Relaxed crystal structures

Gd5O4(SeO3)2Br3 (C2/m), relaxed in r2SCAN:
{"group": "C2/m", "cell": {"a": 12.443, "b": 5.506, "c": 10.126, "beta": 91.77}, "sites": [["Gd", "2a", 0, 0, 0], ["Gd", "4i", 0.2912, 0, 0.1014], ["Gd", "4i", 0.3925, 0, 0.7696], ["Se", "4i", 0.0835, 0, 0.6958], ["Br", "2d", 0, 0.5, 0.5], ["Br", "4i", 0.1796, 0, 0.3623], ["O", "4i", 0.2136, 0, 0.7403], ["O", "8j", 0.0466, 0.2363, 0.7998], ["O", "8j", 0.1463, 0.2534, 0.0579]]}

Gd4C2SeF2 (R-3m), relaxed in r2SCAN:
{"group": "R-3m", "cell": {"a": 3.769, "c": 39.237}, "sites": [["Gd", "6c", 0, 0, 0.2826], ["Gd", "6c", 0, 0, 0.1205], ["C", "6c", 0, 0, 0.4188], ["F", "6c", 0, 0, 0.185], ["Se", "3a", 0, 0, 0]]}

Gd4C2H2Se (R-3m), relaxed in r2SCAN:
{"group": "R-3m", "cell": {"a": 3.766, "c": 38.272}, "sites": [["Gd", "6c", 0, 0, 0.2815], ["Gd", "6c", 0, 0, 0.1232], ["C", "6c", 0, 0, 0.4209], ["H", "6c", 0, 0, 0.1846], ["Se", "3a", 0, 0, 0]]}

Gd4C2H2Se (R-3m), relaxed in HSE06:
{"group": "R-3m", "cell": {"a": 3.768, "c": 38.355}, "sites": [["Gd", "6c", 0, 0, 0.2815], ["Gd", "6c", 0, 0, 0.1229], ["C", "6c", 0, 0, 0.4208], ["H", "6c", 0, 0, 0.1843], ["Se", "3a", 0, 0, 0]]}

Gd4O2N2Se (R-3m), relaxed in r2SCAN:
{"group": "R-3m", "cell": {"a": 3.732, "c": 37.865}, "sites": [["Gd", "6c", 0, 0, 0.2799], ["Gd", "6c", 0, 0, 0.1271], ["N", "6c", 0, 0, 0.4147], ["O", "6c", 0, 0, 0.1901], ["Se", "3a", 0, 0, 0]]}

Gd4CN2Se (R-3m), relaxed in r2SCAN:
{"group": "R-3m", "cell": {"a": 3.663, "c": 37.424}, "sites": [["Gd", "6c", 0, 0, 0.3878], ["Gd", "6c", 0, 0, 0.1295], ["N", "6c", 0, 0, 0.2491], ["C", "3b", 0, 0, 0.5], ["Se", "3a", 0, 0, 0]]}

Gd4C2OSe (R-3m), relaxed in r2SCAN:
{"group": "R-3m", "cell": {"a": 3.689, "c": 37.348}, "sites": [["Gd", "6c", 0, 0, 0.3872], ["Gd", "6c", 0, 0, 0.128], ["C", "6c", 0, 0, 0.2426], ["O", "3b", 0, 0, 0.5], ["Se", "3a", 0, 0, 0]]}

Gd4CN2Se (P21/m), relaxed in r2SCAN:
{"group": "P2_1/m", "cell": {"a": 6.322, "b": 3.65, "c": 12.649, "beta": 99.56}, "sites": [["Gd", "2e", 0.8625, 0.25, 0.8353], ["Gd", "2e", 0.6385, 0.25, 0.1618], ["Gd", "2e", 0.1212, 0.25, 0.6119], ["Gd", "2e", 0.3796, 0.25, 0.3879], ["C", "2e", 0.4961, 0.25, 0.7351], ["N", "2e", 0.0064, 0.25, 0.2639], ["N", "2e", 0.7554, 0.25, 0.4994], ["Se", "2e", 0.2484, 0.25, 0.0013]]}

Gd4C2H2Se (P63/mmc), relaxed in r2SCAN:
{"group": "P6_3/mmc", "cell": {"a": 3.764, "c": 25.653}, "sites": [["Gd", "4f", "2/3", "1/3", 0.1714], ["Gd", "4f", "1/3", "2/3", 0.065], ["C", "4e", 0, 0, 0.1182], ["H", "4f", "2/3", "1/3", 0.0266], ["Se", "2c", "1/3", "2/3", 0.25]]}

Gd4C2H2Se (R3m), relaxed in r2SCAN:
{"group": "R3m", "cell": {"a": 3.72, "c": 37.955}, "sites": [["Gd", "3a", 0, 0, 0.2815], ["Gd", "3a", 0, 0, 0.7202], ["Gd", "3a", 0, 0, 0.1266], ["Gd", "3a", 0, 0, 0.8756], ["C", "3a", 0, 0, 0.4242], ["C", "3a", 0, 0, 0.5808], ["H", "3a", 0, 0, 0.1883], ["H", "3a", 0, 0, 0.4965], ["Se", "3a", 0, 0, 0.0024]]}
